Relaxed surfaces of Rh3Se8 (R-3)

Miller indices refer to the conventional cell with roughly a = 8.5 Å, c = 10.3 Å. A slab's termination, or an adsorbate's site, needn't be the most stable one. Unless it was free, the lattice is the bulk crystal's, which may come from another functional.

A (02-21) slab (9 Rh and 24 Se atoms), relaxed in RPBE with the first 14 atoms held:
33
Lattice="8.5897 0 0 -4.1873 7.5 0 0 0 24.9224" pbc="T T F"
Se 6.367 0.131 10.713
Se 3.097 1.843 10.666
Se -1.022 5.642 10.667
Se 1.091 0.741 11.521
Se 6.41 2.453 11.474
Se 1.022 4.442 11.521
Se 4.302 5.071 12.315
Rh -0.054 2.553 12.865
Rh -2.147 6.303 12.865
Rh 2.147 6.303 12.865
Se 4.18 0.034 13.415
Se 7.46 0.663 14.209
Se -1.198 4.364 14.209
Se 2.072 2.653 14.256
Se -1.101 4.849 7.338
Se -1.64 7.248 7.556
Se 1.179 5.659 8.063
Se 4.86 2.24 8.174
Se 0.064 2.556 8.641
Rh 4.227 0.032 9.379
Rh -2.064 3.756 9.392
Rh 2.077 3.765 9.436
Se 4.311 5.021 9.86
Se 2.103 5.005 15.041
Se -3.207 6.92 15.045
Se 5.387 3.287 15.08
Se 4.201 0.16 15.852
Rh 2.069 1.297 16.267
Rh 6.313 1.327 16.267
Rh 4.212 5.097 16.268
Se -0.079 1.635 17.488
Se 3.413 3.03 17.555
Se 3.181 6.979 17.677

A (02-21) slab with H added as an adsorbate (1 H, 9 Rh and 24 Se atoms), relaxed in RPBE with the first 24 atoms held:
34
Lattice="8.5897 0 0 -4.1873 7.5 0 0 0 24.9224" pbc="T T F"
Se 3.181 6.979 5.995
Se 3.413 3.03 6.117
Se -0.079 1.635 6.184
Rh 2.069 1.297 7.406
Rh 6.313 1.327 7.406
Rh 4.212 5.097 7.404
Se 4.201 0.16 7.82
Se 5.387 3.287 8.592
Se 2.103 5.005 8.632
Se -3.207 6.92 8.628
Se 2.072 2.653 9.417
Se 7.46 0.663 9.463
Se -1.198 4.364 9.463
Se 4.18 0.034 10.257
Rh -0.054 2.553 10.807
Rh -2.147 6.303 10.807
Rh 2.147 6.303 10.807
Se 4.302 5.071 11.357
Se 1.091 0.741 12.151
Se 6.41 2.453 12.198
Se 1.022 4.442 12.152
Se 6.367 0.131 12.959
Se 3.097 1.843 13.006
Se -1.022 5.642 13.006
Se 4.326 4.995 13.823
Rh 4.226 0.047 14.303
Rh -2.075 3.751 14.259
Rh 2.124 3.758 14.253
Se 0.072 2.63 15.15
Se 4.873 2.248 15.504
H -2.868 7.026 15.462
Se 1.204 5.699 15.621
Se -1.632 7.371 16.218
Se -0.932 4.618 16.344

A (02-21) slab with H added as an adsorbate (1 H, 9 Rh and 24 Se atoms), relaxed in RPBE with the first 23 atoms held:
34
Lattice="8.5897 0 0 -4.1873 7.5 0 0 0 24.9224" pbc="T T F"
Se -1.101 4.849 6.088
Se -1.64 7.248 6.306
Se 1.179 5.659 6.813
Se 4.86 2.24 6.924
Se 0.064 2.556 7.391
Rh 4.227 0.032 8.129
Rh -2.064 3.756 8.142
Rh 2.077 3.765 8.186
Se 4.311 5.021 8.61
Se 3.097 1.843 9.416
Se -1.022 5.642 9.417
Se 6.367 0.131 9.463
Se 6.41 2.453 10.224
Se 1.091 0.741 10.271
Se 1.022 4.442 10.271
Se 4.302 5.071 11.065
Rh -0.054 2.553 11.615
Rh -2.147 6.303 11.615
Rh 2.147 6.303 11.615
Se 4.18 0.034 12.165
Se 7.46 0.663 12.959
Se 2.072 2.653 13.006
Se -1.198 4.364 12.959
Se 2.088 5.006 13.763
Se -3.203 6.906 13.811
Se 5.407 3.283 13.86
Se 4.191 0.162 14.63
Rh 6.331 1.296 15.011
Rh 2.036 1.293 15.053
Rh 4.187 5.106 15.054
Se -0.101 1.624 16.239
Se 3.207 3.143 16.429
Se 3.157 6.958 16.429
H 2.013 3.822 17.022

A (02-21) slab with S added as an adsorbate (9 Rh, 1 S and 24 Se atoms), relaxed in RPBE with the first 24 atoms held:
34
Lattice="8.5897 0 0 -4.1873 7.5 0 0 0 24.9224" pbc="T T F"
Se 3.181 6.979 5.995
Se 3.413 3.03 6.117
Se -0.079 1.635 6.184
Rh 2.069 1.297 7.406
Rh 6.313 1.327 7.406
Rh 4.212 5.097 7.404
Se 4.201 0.16 7.82
Se 5.387 3.287 8.592
Se 2.103 5.005 8.632
Se -3.207 6.92 8.628
Se 2.072 2.653 9.417
Se 7.46 0.663 9.463
Se -1.198 4.364 9.463
Se 4.18 0.034 10.257
Rh -0.054 2.553 10.807
Rh -2.147 6.303 10.807
Rh 2.147 6.303 10.807
Se 4.302 5.071 11.357
Se 1.091 0.741 12.151
Se 6.41 2.453 12.198
Se 1.022 4.442 12.152
Se 6.367 0.131 12.959
Se 3.097 1.843 13.006
Se -1.022 5.642 13.006
Se 4.32 5.018 13.813
Rh 4.25 0.039 14.311
Rh 2.106 3.744 14.321
Rh -2.055 3.754 14.293
Se 0.045 2.544 15.067
Se 5.181 2.028 15.668
Se 1.137 5.674 15.659
Se -1.626 7.301 16.138
S 3.279 3.056 16.247
Se -1.146 4.891 16.36

A (02-21) slab with S added as an adsorbate (9 Rh, 1 S and 24 Se atoms), relaxed in RPBE with the first 23 atoms held:
34
Lattice="8.5897 0 0 -4.1873 7.5 0 0 0 24.9224" pbc="T T F"
Se -1.101 4.849 6.088
Se -1.64 7.248 6.306
Se 1.179 5.659 6.813
Se 4.86 2.24 6.924
Se 0.064 2.556 7.391
Rh 4.227 0.032 8.129
Rh -2.064 3.756 8.142
Rh 2.077 3.765 8.186
Se 4.311 5.021 8.61
Se 3.097 1.843 9.416
Se -1.022 5.642 9.417
Se 6.367 0.131 9.463
Se 6.41 2.453 10.224
Se 1.091 0.741 10.271
Se 1.022 4.442 10.271
Se 4.302 5.071 11.065
Rh -0.054 2.553 11.615
Rh -2.147 6.303 11.615
Rh 2.147 6.303 11.615
Se 4.18 0.034 12.165
Se 7.46 0.663 12.959
Se 2.072 2.653 13.006
Se -1.198 4.364 12.959
Se 5.389 3.273 13.775
Se 2.087 4.986 13.778
Se -3.224 6.922 13.799
Se 4.194 0.134 14.604
Rh 2.071 1.283 15.043
Rh 4.19 5.078 15.034
Rh 6.277 1.363 15.093
Se -0.043 1.583 16.285
Se 3.266 3.099 16.417
Se 3.2 6.941 16.448
S 5.238 2.277 17.003

A (02-21) slab (9 Rh and 24 Se atoms), relaxed in RPBE with the first 24 atoms held:
33
Lattice="8.5897 0 0 -4.1873 7.5 0 0 0 24.9224" pbc="T T F"
Se 3.181 6.979 5.995
Se 3.413 3.03 6.117
Se -0.079 1.635 6.184
Rh 2.069 1.297 7.406
Rh 6.313 1.327 7.406
Rh 4.212 5.097 7.404
Se 4.201 0.16 7.82
Se 5.387 3.287 8.592
Se 2.103 5.005 8.632
Se -3.207 6.92 8.628
Se 2.072 2.653 9.417
Se 7.46 0.663 9.463
Se -1.198 4.364 9.463
Se 4.18 0.034 10.257
Rh -0.054 2.553 10.807
Rh -2.147 6.303 10.807
Rh 2.147 6.303 10.807
Se 4.302 5.071 11.357
Se 1.091 0.741 12.151
Se 6.41 2.453 12.198
Se 1.022 4.442 12.152
Se 6.367 0.131 12.959
Se 3.097 1.843 13.006
Se -1.022 5.642 13.006
Se 4.308 5.024 13.81
Rh 2.077 3.765 14.233
Rh 4.228 0.033 14.294
Rh -2.065 3.755 14.28
Se 0.064 2.554 15.029
Se 4.859 2.241 15.496
Se 1.179 5.656 15.61
Se -1.639 7.245 16.11
Se -1.099 4.852 16.336
